Relaxed structures from a DFT study of an N dangling bond (backed by two Si and one Ga) near the interface of Si3N4 on the polar faces of GaN

They can include metastable forms and reference structures, such as a clean host or a free molecule. Learned potentials proposed many of the starting structures, and made any amorphous part.

A reaction's end (Ga75H20N146Si50, net moment 1 μB), relaxed in r2SCAN:
291
Lattice="11.4786 0 0 -0.4415 11.4701 0 -0.2932 -0.2245 23.9293" pbc="T T T"
H 7.247 10.301 0.022
N 10.16 1.233 0.443
N 0.032 6.631 0.545
N 9.183 4.406 0.687
N 1.685 0.434 0.839
N 6.992 1.967 0.796
N 3.836 2.715 0.84
N 0.761 3.568 0.836
N 6.131 4.981 0.766
N 2.167 8.858 0.831
N 10.538 9.637 0.783
N 4.301 11.093 0.782
N 3.057 5.778 0.863
N 8.304 7.356 0.928
N 5.264 8.08 0.894
N 7.417 10.405 1.012
Ga 8.737 2.5 1.252
Ga 10.134 7.841 1.349
Ga 9.232 10.974 1.317
Ga 6.528 0.275 1.447
Ga 0.402 1.68 1.359
Ga 5.69 3.172 1.41
Ga 10.95 4.876 1.421
Ga 4.751 6.263 1.415
Ga 1.784 7.031 1.366
Ga 0.841 10.185 1.387
Ga 3.37 0.903 1.457
Ga 2.582 4.088 1.466
Ga 7.845 5.561 1.461
Ga 3.916 9.34 1.492
Ga 6.998 8.616 1.559
N 0.357 1.743 3.337
N 8.796 2.505 3.27
N 10.968 4.833 3.341
N 10.107 7.848 3.311
N 9.221 10.939 3.297
N 6.533 0.198 3.4
N 3.473 0.949 3.406
N 5.653 3.261 3.37
N 2.57 4.004 3.409
N 7.875 5.55 3.381
N 4.814 6.318 3.384
N 1.693 7.09 3.351
N 3.909 9.365 3.411
N 0.815 10.125 3.361
N 7.002 8.614 3.463
Ga 1.681 0.451 3.991
Ga 10.092 1.238 3.992
Ga 7.012 1.996 3.961
Ga 3.9 2.735 4.031
Ga 0.803 3.51 4
Ga 9.211 4.268 3.983
Ga 6.101 5.031 4.021
Ga 3.024 5.808 3.986
Ga -0.051 6.603 4.018
Ga 8.352 7.336 4.017
Ga 2.121 8.863 4.022
Ga 10.531 9.648 3.976
Ga 7.456 10.429 4.006
Ga 5.229 8.085 4.057
Ga 4.343 11.159 4.056
N 7.008 1.987 5.932
N 9.216 4.275 5.934
N 10.53 9.648 5.936
N 1.689 0.457 5.964
N 10.095 1.224 5.956
N 3.901 2.743 5.981
N 0.811 3.511 5.956
N 6.115 5.033 5.963
N 3.022 5.806 5.95
N -0.064 6.583 5.964
N 8.345 7.345 5.957
N 5.227 8.096 5.99
N 2.13 8.876 5.969
N 7.455 10.416 5.958
N 4.343 11.16 5.998
Ga 6.558 0.207 6.602
Ga 3.448 0.964 6.627
Ga 0.381 1.732 6.626
Ga 8.764 2.492 6.585
Ga 5.673 3.243 6.592
Ga 2.578 4.025 6.605
Ga 10.981 4.789 6.593
Ga 7.885 5.553 6.563
Ga 4.784 6.302 6.602
Ga 1.714 7.087 6.598
Ga 10.104 7.879 6.602
Ga 7.004 8.626 6.576
Ga 3.894 9.372 6.613
Ga 0.81 10.151 6.624
Ga 9.217 10.912 6.61
N 8.761 2.496 8.538
N 5.667 3.236 8.544
N 10.995 4.791 8.546
N 7.882 5.565 8.5
N 4.79 6.291 8.549
N 1.721 7.09 8.54
N 6.999 8.628 8.517
N 3.892 9.356 8.547
N 6.545 0.191 8.563
N 3.449 0.964 8.584
N 0.392 1.73 8.6
N 2.581 4.021 8.566
N 10.111 7.904 8.551
N 0.82 10.148 8.594
N 9.218 10.91 8.57
Ga 9.207 4.3 9.126
Ga -0.05 6.603 9.142
Ga 8.335 7.356 9.119
Ga 5.233 8.09 9.146
Ga 10.089 1.227 9.196
Ga 6.994 1.976 9.183
Ga 3.898 2.747 9.22
Ga 0.836 3.516 9.245
Ga 6.129 5.017 9.151
Ga 3.017 5.805 9.206
Ga 2.142 8.861 9.237
Ga 7.447 10.397 9.186
Ga 4.316 11.13 9.195
Ga 1.708 0.441 9.288
Ga 10.549 9.679 9.286
N 8.345 7.375 11.034
N 10.068 1.243 11.137
N 6.996 1.957 11.149
N 9.201 4.336 11.051
N 6.145 4.979 11.103
N -0.056 6.635 11.061
N 5.252 8.052 11.072
N 4.275 11.076 11.129
N 3.898 2.752 11.181
N 0.837 3.533 11.25
N 3.017 5.808 11.159
N 2.151 8.835 11.181
N 7.436 10.394 11.153
N 1.717 0.428 11.268
N 10.555 9.74 11.319
Ga 6.475 0.148 11.707
Ga 8.774 2.559 11.694
Ga 10.961 4.871 11.652
Ga 7.873 5.62 11.701
Ga 4.813 6.265 11.697
Ga 10.091 7.896 11.73
Ga 6.996 8.589 11.697
Ga 5.674 3.21 11.762
Ga 1.679 7.063 11.832
Ga 3.493 0.947 11.875
Ga 0.356 1.711 11.855
Ga 2.619 4.058 11.913
Ga 3.934 9.264 11.853
Ga 9.132 10.998 11.868
Ga 0.936 10.098 12.01
H 0.204 1.536 13.394
N 6.138 0.015 13.539
H 3.742 1.114 13.45
N 8.924 2.942 13.551
N 10.764 5.196 13.582
N 8.05 5.765 13.632
N 5.124 6.045 13.602
N 9.965 7.804 13.627
N 6.959 8.28 13.587
N 1.369 7.116 13.75
N 3.989 8.466 13.665
N 2.995 4.322 13.816
N 9.04 -0.019 13.931
N 5.602 3.107 13.879
N 1.565 9.79 13.948
H -0.042 4.533 13.999
H 6.584 3.347 14.072
Si 9.131 4.562 14.081
Si 8.368 7.417 14.151
Si 5.443 7.654 14.187
Si -0.243 6.831 14.268
H 0.469 2.671 14.446
Si 4.617 4.604 14.387
Si 2.429 8.315 14.453
H 9.341 10.957 14.48
Si 5.632 1.312 14.583
Si 6.973 11.152 14.615
Si 8.845 1.698 14.71
N 0.563 3.419 15.14
Si 0.905 10.581 15.243
N 7.277 1.352 15.301
Si 2.175 3.94 15.285
N 1.531 0.795 15.49
N 9.2 4.32 15.749
N 10.677 10.638 15.667
N 3.358 2.758 15.839
N 4.667 0.481 15.902
N 10.119 1.837 15.892
N 5.68 7.644 15.899
N 8.453 7.845 15.857
N 6.597 10.165 15.931
N -0.402 6.781 16.017
N 4.734 4.826 16.107
Si 10.62 3.461 16.167
N 2.799 8.029 16.176
Si -0.091 0.796 16.271
Si 3.027 1.18 16.258
H 9.043 5.111 16.36
N 1.961 5.271 16.409
Si 7.024 8.575 16.444
Si 9.792 7.577 16.899
Si 4.369 7.932 16.897
N 1.287 10.024 16.892
Si 5.269 10.86 16.907
Si 4.543 3.337 16.994
H 6.426 2.057 17.071
Si 3.46 5.399 17.214
Si 0.497 5.76 17.156
Si -0.365 10.189 17.29
N 4.243 9.582 17.528
N 11.078 4.208 17.609
Si 2.507 9.159 17.594
N 5.699 2.357 17.728
H 6.806 6.036 17.842
N 2.596 1.358 17.91
N 10.295 8.911 17.934
N -0.144 0.309 17.994
N 9.391 6.428 18.093
N 4.078 6.699 18.108
N 6.852 0.113 18.171
N 3.493 3.997 18.197
N 7.079 8.756 18.156
H 2.051 0.61 18.313
H 8.742 2.133 18.646
N 0.599 6.748 18.592
Si 7.921 5.983 18.8
Si 2.668 2.725 18.936
Si 7.368 10.352 18.878
Si 10.061 3.881 19.048
N 9.645 2.2 19.11
Si 5.916 1.263 19.155
N 8.353 4.417 19.338
N 2.108 8.845 19.334
Si 10.363 0.679 19.411
Si 10.562 6.508 19.376
N 8.977 10.667 19.498
Si 10.108 9.292 19.64
Si 6.5 8.12 19.725
Si 4.279 6.275 19.832
Si 1.604 7.266 19.943
N 4.977 -0.07 19.955
N 1.293 3.023 19.961
N 3.809 2.296 20.121
N 10.926 4.971 20.075
N 5.426 4.895 20.169
N 2.563 5.856 20.27
N 7.495 6.854 20.253
N 9.896 7.768 20.319
N 4.894 7.92 20.284
N 6.64 9.75 20.319
N 6.398 2.465 20.373
Si 7.115 4.028 20.441
N 2.141 0.317 20.5
Si 1.122 4.649 20.613
N -0.029 9.885 20.592
Si 1.717 10.06 20.578
Si 3.773 0.735 20.797
Si 4.894 3.361 20.758
Si 4.779 9.733 20.807
N 10.986 0.933 21.131
Si 1.127 1.593 21.052
H -0.39 10.698 21.109
Si 8.692 7.369 21.474
H 0.162 8.23 21.523
N 0.703 7.365 21.563
N 3.135 9.876 21.677
Si 7.258 10.092 21.919
N 8.362 0.283 22.147
N 7.363 4.297 22.178
N 0.772 4.827 22.322
N 8.203 8.744 22.324
N 4.515 3.633 22.416
N 9.546 6.024 22.365
N 5.528 10.145 22.407
H 7.562 0.822 22.502
N 4.074 0.937 22.474
Si 9.802 1.256 22.499
N 1.673 2.298 22.536
N 10.12 3.031 22.52
H 5.495 6.117 22.565
Si -0.163 6.236 22.652
Si 8.968 4.394 22.84
Si 5.785 4.72 22.946
Si 3.425 2.403 23.049
Si 0.379 3.35 23.044
Si 4.048 10.825 22.961
H 1.93 8.632 23.738
H 10.174 9.397 23.691
H 7.956 7.285 23.846
H 5.01 7.91 23.803

A reaction's end (Ga75H22N146Si50, net moment 1 μB), relaxed in HSE06 under constraints:
293
Lattice="11.4786 0 0 -0.4415 11.4701 0 -0.2932 -0.2245 23.9293" pbc="T T T"
H 7.242 10.297 0.025
N 10.161 1.229 0.447
N 0.028 6.627 0.538
N 9.182 4.402 0.683
N 6.994 1.962 0.814
N 3.84 2.712 0.837
N 0.762 3.564 0.834
N 6.13 4.977 0.759
N 2.165 8.856 0.838
N 10.538 9.634 0.792
N 4.303 11.086 0.777
N 1.685 0.43 0.858
N 3.055 5.774 0.88
N 8.305 7.356 0.929
N 5.265 8.076 0.9
N 7.416 10.4 1.012
Ga 8.738 2.497 1.256
Ga 9.23 10.969 1.323
Ga 0.403 1.679 1.363
Ga 5.692 3.17 1.411
Ga 10.951 4.873 1.415
Ga 4.752 6.259 1.418
Ga 1.78 7.028 1.368
Ga 10.134 7.838 1.354
Ga 0.84 10.181 1.397
Ga 6.529 0.268 1.453
Ga 3.374 0.899 1.456
Ga 2.582 4.082 1.467
Ga 7.845 5.56 1.456
Ga 3.916 9.335 1.496
Ga 6.999 8.612 1.565
N 0.354 1.741 3.339
N 8.796 2.503 3.272
N 10.966 4.831 3.336
N 10.105 7.844 3.314
N 9.218 10.936 3.301
N 6.532 0.193 3.404
N 3.474 0.946 3.405
N 5.652 3.259 3.37
N 2.568 3.999 3.408
N 7.874 5.548 3.377
N 4.814 6.315 3.386
N 1.689 7.088 3.353
N 3.908 9.362 3.413
N 0.813 10.121 3.368
N 7.002 8.611 3.467
Ga 1.681 0.45 3.989
Ga 10.091 1.235 3.994
Ga 7.011 1.994 3.96
Ga 3.899 2.732 4.031
Ga 0.801 3.508 4
Ga 9.21 4.267 3.982
Ga 6.101 5.028 4.022
Ga 3.022 5.804 3.982
Ga -0.053 6.599 4.019
Ga 8.35 7.332 4.019
Ga 2.12 8.859 4.025
Ga 10.529 9.645 3.98
Ga 7.454 10.425 4.012
Ga 5.227 8.081 4.06
Ga 4.342 11.155 4.059
N 7.005 1.984 5.931
N 9.214 4.274 5.932
N 3.02 5.803 5.947
N 10.526 9.645 5.938
N 1.687 0.455 5.962
N 10.092 1.221 5.956
N 3.899 2.74 5.98
N 0.807 3.509 5.954
N 6.113 5.031 5.962
N -0.068 6.58 5.964
N 8.341 7.342 5.958
N 5.225 8.094 5.992
N 2.128 8.873 5.971
N 7.452 10.412 5.962
N 4.341 11.157 6
Ga 6.556 0.206 6.603
Ga 3.445 0.961 6.626
Ga 0.379 1.73 6.624
Ga 8.762 2.491 6.584
Ga 5.671 3.242 6.591
Ga 2.575 4.023 6.601
Ga 10.978 4.787 6.593
Ga 7.883 5.551 6.564
Ga 4.781 6.299 6.601
Ga 1.711 7.083 6.597
Ga 10.101 7.875 6.603
Ga 7.001 8.622 6.58
Ga 3.892 9.369 6.616
Ga 0.807 10.149 6.623
Ga 9.214 10.909 6.612
N 8.759 2.496 8.535
N 5.664 3.236 8.54
N 10.99 4.789 8.544
N 7.879 5.564 8.5
N 4.786 6.289 8.546
N 1.715 7.086 8.537
N 6.994 8.626 8.522
N 6.543 0.191 8.564
N 3.446 0.961 8.582
N 0.388 1.727 8.597
N 2.577 4.018 8.559
N 10.105 7.902 8.551
N 3.889 9.354 8.552
N 0.814 10.145 8.591
N 9.213 10.908 8.572
Ga 9.203 4.299 9.128
Ga -0.056 6.6 9.141
Ga 8.331 7.353 9.123
Ga 5.229 8.083 9.149
Ga 10.085 1.227 9.193
Ga 6.992 1.979 9.18
Ga 3.895 2.747 9.215
Ga 0.833 3.514 9.241
Ga 6.125 5.018 9.153
Ga 3.013 5.8 9.204
Ga 2.134 8.857 9.23
Ga 7.441 10.395 9.189
Ga 4.315 11.132 9.191
Ga 1.704 0.438 9.284
Ga 10.544 9.676 9.284
N 8.339 7.375 11.038
N 10.063 1.243 11.134
N 6.993 1.965 11.144
N 9.197 4.337 11.052
N 6.14 4.984 11.1
N 3.007 5.803 11.15
N -0.064 6.633 11.06
N 5.244 8.047 11.079
N 4.278 11.079 11.13
N 3.895 2.752 11.172
N 0.83 3.529 11.238
N 2.141 8.831 11.179
N 7.429 10.393 11.16
N 1.713 0.422 11.262
N 10.547 9.738 11.315
Ga 6.477 0.16 11.702
Ga 8.772 2.562 11.694
Ga 10.958 4.867 11.65
Ga 7.867 5.62 11.714
Ga 4.799 6.254 11.713
Ga 10.085 7.893 11.734
Ga 6.992 8.584 11.708
Ga 0.354 1.711 11.844
Ga 5.667 3.22 11.752
Ga 1.672 7.052 11.825
Ga 3.924 9.267 11.808
Ga 3.488 0.953 11.866
Ga 2.609 4.054 11.92
Ga 9.128 10.998 11.857
Ga 0.923 10.095 12.006
H 3.727 1.114 13.447
H 0.209 1.524 13.389
N 6.167 0.095 13.543
N 8.938 2.945 13.55
N 10.784 5.19 13.584
N 8.078 5.764 13.631
N 5.072 6.063 13.6
N 9.974 7.809 13.631
N 6.965 8.277 13.598
N 1.372 7.106 13.743
N 3.995 8.537 13.684
N 2.964 4.278 13.801
N 5.6 3.141 13.876
N 9.034 0.006 13.951
H -0.022 4.533 14.002
N 1.525 9.782 13.952
H 6.568 3.426 14.07
Si 9.15 4.567 14.076
Si 8.379 7.407 14.147
Si 5.457 7.613 14.181
Si -0.239 6.829 14.262
Si 4.566 4.644 14.36
H 0.461 2.655 14.46
Si 2.389 8.31 14.458
H 4.051 9.952 14.505
H 9.33 10.979 14.498
Si 5.685 1.399 14.57
Si 6.975 11.191 14.634
Si 8.856 1.72 14.721
H 3.981 10.677 14.991
N 0.564 3.399 15.153
Si 0.88 10.57 15.248
N 7.286 1.387 15.338
Si 2.18 3.92 15.264
N 1.514 0.784 15.5
N 9.211 4.316 15.743
N 10.662 10.638 15.688
N 3.363 2.736 15.843
N 4.673 0.465 15.892
N 10.117 1.838 15.912
N 5.68 7.65 15.897
N 8.458 7.841 15.859
N 6.598 10.177 15.933
N -0.4 6.777 16.015
N 4.703 4.819 16.096
Si 10.626 3.462 16.169
N 2.795 8.031 16.174
Si -0.101 0.792 16.287
Si 2.98 1.192 16.284
H 9.047 5.102 16.356
N 1.951 5.251 16.407
Si 7.028 8.576 16.43
Si 9.798 7.572 16.897
Si 4.368 7.926 16.891
N 1.283 10.022 16.894
Si 4.522 3.332 16.983
Si 5.311 10.843 16.958
H 6.414 2.037 17.072
Si 3.445 5.392 17.207
Si 0.491 5.75 17.152
Si -0.367 10.187 17.303
N 4.241 9.58 17.519
N 11.073 4.21 17.614
Si 2.504 9.152 17.59
N 5.648 2.297 17.699
H 6.81 6.044 17.842
N 2.571 1.357 17.926
N 10.298 8.903 17.94
N -0.142 0.305 18.008
N 9.399 6.423 18.093
N 4.066 6.696 18.102
N 7.074 8.765 18.149
N 6.854 0.113 18.193
N 3.497 3.997 18.205
H 2.025 0.616 18.338
N 0.602 6.743 18.587
H 8.746 2.135 18.679
Si 7.929 5.984 18.797
Si 2.675 2.726 18.946
Si 7.377 10.348 18.888
Si 10.065 3.885 19.048
N 9.656 2.202 19.122
Si 5.888 1.264 19.163
N 8.357 4.419 19.337
N 2.111 8.84 19.33
Si 10.369 0.678 19.425
Si 10.568 6.506 19.376
N 8.982 10.665 19.504
Si 10.111 9.287 19.64
Si 6.501 8.116 19.716
Si 4.276 6.272 19.821
Si 1.603 7.259 19.934
N 4.977 -0.084 19.956
N 1.311 3.025 19.976
N 3.834 2.271 20.105
N 10.933 4.971 20.076
N 5.427 4.896 20.173
N 7.497 6.851 20.247
N 2.564 5.855 20.268
N 9.895 7.766 20.32
N 4.895 7.918 20.271
N 6.644 9.741 20.321
N 6.401 2.476 20.351
Si 7.113 4.041 20.437
N 2.14 0.313 20.502
Si 1.127 4.654 20.615
N -0.024 9.881 20.586
Si 1.72 10.055 20.572
Si 3.773 0.716 20.803
Si 4.898 3.356 20.753
Si 4.783 9.727 20.805
N 10.993 0.928 21.141
Si 1.133 1.593 21.058
H -0.382 10.693 21.103
N 0.695 7.354 21.547
Si 8.691 7.362 21.47
H 0.151 8.213 21.498
N 3.141 9.882 21.667
Si 7.264 10.08 21.919
N 8.372 0.268 22.156
N 7.363 4.292 22.173
N 0.773 4.822 22.322
N 8.199 8.729 22.325
N 4.517 3.622 22.408
N 9.544 6.016 22.359
N 5.531 10.138 22.401
H 7.572 0.806 22.504
N 4.075 0.93 22.475
Si 9.809 1.249 22.511
N 1.677 2.295 22.54
N 10.122 3.024 22.525
H 5.487 6.106 22.558
Si -0.169 6.227 22.644
Si 8.97 4.387 22.839
Si 5.785 4.711 22.939
Si 3.428 2.397 23.047
Si 0.379 3.345 23.043
Si 4.054 10.821 22.958
H 1.927 8.633 23.747
H 10.176 9.394 23.703
H 7.962 7.292 23.85
H 5.013 7.906 23.812

A reaction's end (Ga75H22N146Si50, net moment 1 μB), relaxed in HSE06:
293
Lattice="11.4786 0 0 -0.4415 11.4701 0 -0.2932 -0.2245 23.9293" pbc="T T T"
H 7.231 10.303 0.029
N 10.161 1.223 0.454
N 0.033 6.621 0.533
N 9.183 4.395 0.685
N 6.994 1.958 0.816
N 3.841 2.707 0.834
N 0.764 3.558 0.832
N 6.129 4.973 0.756
N 2.166 8.852 0.836
N 10.538 9.629 0.79
N 4.304 11.082 0.779
N 1.685 0.426 0.86
N 3.056 5.771 0.881
N 8.305 7.351 0.927
N 5.265 8.072 0.899
N 7.415 10.397 1.015
Ga 8.738 2.493 1.258
Ga 10.135 7.832 1.347
Ga 9.229 10.964 1.322
Ga 0.404 1.675 1.364
Ga 5.691 3.167 1.408
Ga 10.952 4.868 1.411
Ga 4.753 6.255 1.415
Ga 1.78 7.024 1.364
Ga 0.84 10.176 1.394
Ga 6.528 0.266 1.455
Ga 3.376 0.895 1.454
Ga 2.583 4.077 1.463
Ga 7.844 5.555 1.452
Ga 3.916 9.331 1.495
Ga 6.999 8.608 1.563
N 0.353 1.739 3.339
N 8.795 2.502 3.273
N 10.966 4.829 3.333
N 10.105 7.842 3.31
N 9.217 10.934 3.3
N 6.531 0.192 3.406
N 3.475 0.944 3.405
N 5.652 3.258 3.368
N 2.569 3.997 3.405
N 7.873 5.546 3.374
N 4.815 6.313 3.385
N 1.69 7.087 3.35
N 3.908 9.361 3.414
N 0.813 10.119 3.366
N 7.001 8.609 3.466
Ga 1.681 0.448 3.985
Ga 10.089 1.233 3.992
Ga 7.01 1.993 3.958
Ga 3.9 2.731 4.027
Ga 0.801 3.507 3.995
Ga 9.21 4.266 3.978
Ga 6.101 5.027 4.019
Ga 3.022 5.803 3.977
Ga -0.054 6.598 4.014
Ga 8.35 7.33 4.015
Ga 2.12 8.857 4.022
Ga 10.528 9.642 3.976
Ga 7.454 10.423 4.009
Ga 5.227 8.08 4.059
Ga 4.341 11.153 4.058
N 7.004 1.986 5.929
N 9.212 4.275 5.93
N 3.019 5.804 5.944
N 10.524 9.645 5.934
N 1.685 0.456 5.958
N 10.089 1.222 5.954
N 3.899 2.741 5.977
N 0.806 3.511 5.95
N 6.112 5.032 5.961
N -0.069 6.582 5.96
N 8.34 7.343 5.956
N 5.223 8.094 5.993
N 2.128 8.873 5.97
N 7.45 10.412 5.96
N 4.34 11.157 6
Ga 6.556 0.207 6.598
Ga 3.443 0.963 6.62
Ga 0.378 1.731 6.617
Ga 8.76 2.493 6.58
Ga 5.67 3.243 6.59
Ga 2.575 4.023 6.596
Ga 10.977 4.789 6.587
Ga 7.881 5.553 6.561
Ga 4.78 6.299 6.598
Ga 1.71 7.084 6.592
Ga 10.1 7.876 6.598
Ga 7 8.623 6.577
Ga 3.891 9.37 6.615
Ga 0.805 10.149 6.616
Ga 9.212 10.909 6.608
N 8.755 2.5 8.532
N 5.664 3.238 8.542
N 10.99 4.794 8.537
N 7.875 5.568 8.498
N 4.783 6.29 8.546
N 1.714 7.09 8.534
N 10.104 7.905 8.547
N 6.991 8.629 8.521
N 6.544 0.196 8.56
N 3.443 0.965 8.575
N 0.386 1.73 8.587
N 2.575 4.021 8.555
N 3.888 9.358 8.555
N 0.811 10.148 8.585
N 9.209 10.909 8.567
Ga 9.203 4.305 9.118
Ga -0.057 6.605 9.136
Ga 8.33 7.357 9.119
Ga 5.229 8.083 9.143
Ga 10.084 1.229 9.183
Ga 6.991 1.98 9.183
Ga 3.893 2.75 9.213
Ga 0.83 3.517 9.233
Ga 6.123 5.02 9.153
Ga 3.009 5.802 9.2
Ga 2.127 8.862 9.222
Ga 7.438 10.399 9.188
Ga 4.317 11.143 9.18
Ga 1.701 0.442 9.275
Ga 10.541 9.68 9.28
N 9.198 4.348 11.04
N 8.338 7.382 11.034
N 10.059 1.246 11.119
N 6.135 4.988 11.106
N 2.999 5.807 11.146
N -0.063 6.644 11.055
N 5.24 8.048 11.082
N 4.28 11.095 11.119
N 1.707 0.428 11.247
N 6.994 1.964 11.153
N 3.893 2.756 11.168
N 0.826 3.534 11.226
N 2.136 8.842 11.181
N 7.424 10.397 11.16
N 10.545 9.743 11.31
Ga 10.961 4.874 11.644
Ga 6.475 0.161 11.721
Ga 8.778 2.572 11.68
Ga 7.869 5.625 11.705
Ga 4.791 6.252 11.709
Ga 10.085 7.9 11.733
Ga 6.994 8.588 11.706
Ga 3.922 9.284 11.744
Ga 0.348 1.717 11.834
Ga 5.664 3.218 11.756
Ga 1.669 7.06 11.819
Ga 3.475 0.96 11.864
Ga 2.601 4.053 11.916
Ga 9.127 11.006 11.854
Ga 0.912 10.113 12.011
H 3.684 1.082 13.443
H 0.202 1.525 13.373
N 8.979 2.965 13.528
N 6.131 0.035 13.57
N 10.798 5.217 13.571
N 8.076 5.771 13.618
N 5.006 6.098 13.609
N 9.982 7.819 13.632
N 6.973 8.278 13.599
N 1.391 7.153 13.741
N 4.038 8.692 13.744
N 2.953 4.265 13.794
N 9.055 0.003 13.917
N 5.608 3.141 13.867
H -0.021 4.547 14.003
N 1.5 9.837 13.971
H 6.569 3.444 14.065
Si 9.166 4.587 14.063
Si 8.39 7.407 14.149
H 4.261 9.623 14.123
Si 5.48 7.611 14.195
Si -0.226 6.844 14.263
Si 4.548 4.639 14.354
H 0.439 2.648 14.476
Si 2.352 8.374 14.487
H 9.345 10.969 14.471
Si 5.733 1.396 14.588
Si 7.001 11.182 14.628
Si 8.886 1.73 14.681
N 0.532 3.433 15.124
N 7.336 1.392 15.282
Si 2.168 3.888 15.259
Si 0.855 10.651 15.275
N 1.323 0.88 15.523
H 2.925 11.235 15.517
N 9.213 4.349 15.728
N 10.609 10.614 15.712
N 3.331 2.667 15.818
N 10.057 1.863 15.938
N 5.683 7.658 15.904
N 8.464 7.814 15.865
N 6.664 10.172 15.944
N 4.908 0.624 16.023
N -0.386 6.777 16.015
N 4.691 4.766 16.082
Si 2.892 1.107 16.229
Si 10.613 3.475 16.163
N 2.788 8.075 16.176
Si -0.213 0.778 16.325
H 9.04 5.131 16.341
N 1.959 5.241 16.395
Si 7.05 8.566 16.444
Si 9.807 7.558 16.906
Si 4.363 7.935 16.898
N 1.249 10.048 16.91
Si 4.498 3.262 16.957
Si 5.385 10.862 16.967
H 6.472 2.098 17.118
Si 0.502 5.739 17.15
Si 3.455 5.353 17.2
Si -0.399 10.174 17.316
N 4.258 9.609 17.488
N 11.071 4.199 17.614
Si 2.507 9.206 17.583
N 5.696 2.342 17.735
H 6.816 6.036 17.846
N 2.582 1.298 17.909
N -0.196 0.285 18.032
N 10.288 8.882 17.962
N 9.406 6.407 18.098
N 4.069 6.675 18.082
N 6.901 0.117 18.223
N 3.483 3.951 18.181
N 7.081 8.756 18.161
H 2.05 0.562 18.345
N 0.606 6.732 18.585
H 8.755 2.12 18.681
Si 7.935 5.97 18.801
Si 2.671 2.676 18.923
Si 7.394 10.332 18.916
Si 10.067 3.868 19.055
Si 5.906 1.26 19.175
N 9.649 2.189 19.155
N 8.36 4.406 19.342
N 2.123 8.841 19.32
Si 10.576 6.489 19.38
Si 10.355 0.66 19.459
N 8.986 10.636 19.554
Si 6.504 8.097 19.721
Si 10.118 9.266 19.662
Si 4.279 6.256 19.808
Si 1.614 7.251 19.921
N 4.991 -0.099 19.959
N 1.317 3 19.971
N 3.841 2.252 20.09
N 10.943 4.953 20.076
N 5.427 4.882 20.164
N 2.571 5.84 20.253
N 7.502 6.835 20.252
N 9.904 7.742 20.333
N 4.894 7.902 20.261
N 6.644 9.718 20.335
N 6.405 2.462 20.376
Si 7.114 4.028 20.44
N 2.146 0.298 20.506
Si 1.139 4.634 20.605
N -0.012 9.861 20.603
Si 1.729 10.042 20.575
Si 4.895 3.344 20.746
Si 3.782 0.703 20.799
Si 4.79 9.714 20.809
Si 1.138 1.577 21.06
H -0.37 10.672 21.12
N 10.999 0.909 21.161
N 0.712 7.339 21.541
Si 8.695 7.342 21.476
H 0.171 8.202 21.5
N 3.149 9.868 21.67
Si 7.271 10.061 21.929
N 8.376 0.251 22.168
N 7.363 4.29 22.176
N 0.784 4.808 22.316
N 8.203 8.708 22.334
N 4.512 3.615 22.402
N 9.552 5.999 22.36
N 5.535 10.123 22.41
H 7.574 0.79 22.511
N 4.079 0.921 22.473
Si 9.811 1.237 22.52
N 1.681 2.282 22.541
N 10.123 3.013 22.529
H 5.481 6.099 22.553
Si -0.158 6.213 22.635
Si 8.971 4.376 22.84
Si 5.782 4.704 22.934
Si 3.43 2.388 23.044
Si 0.383 3.335 23.04
Si 4.059 10.812 22.959
H 1.929 8.63 23.746
H 10.175 9.39 23.701
H 7.96 7.294 23.848
H 5.012 7.904 23.811
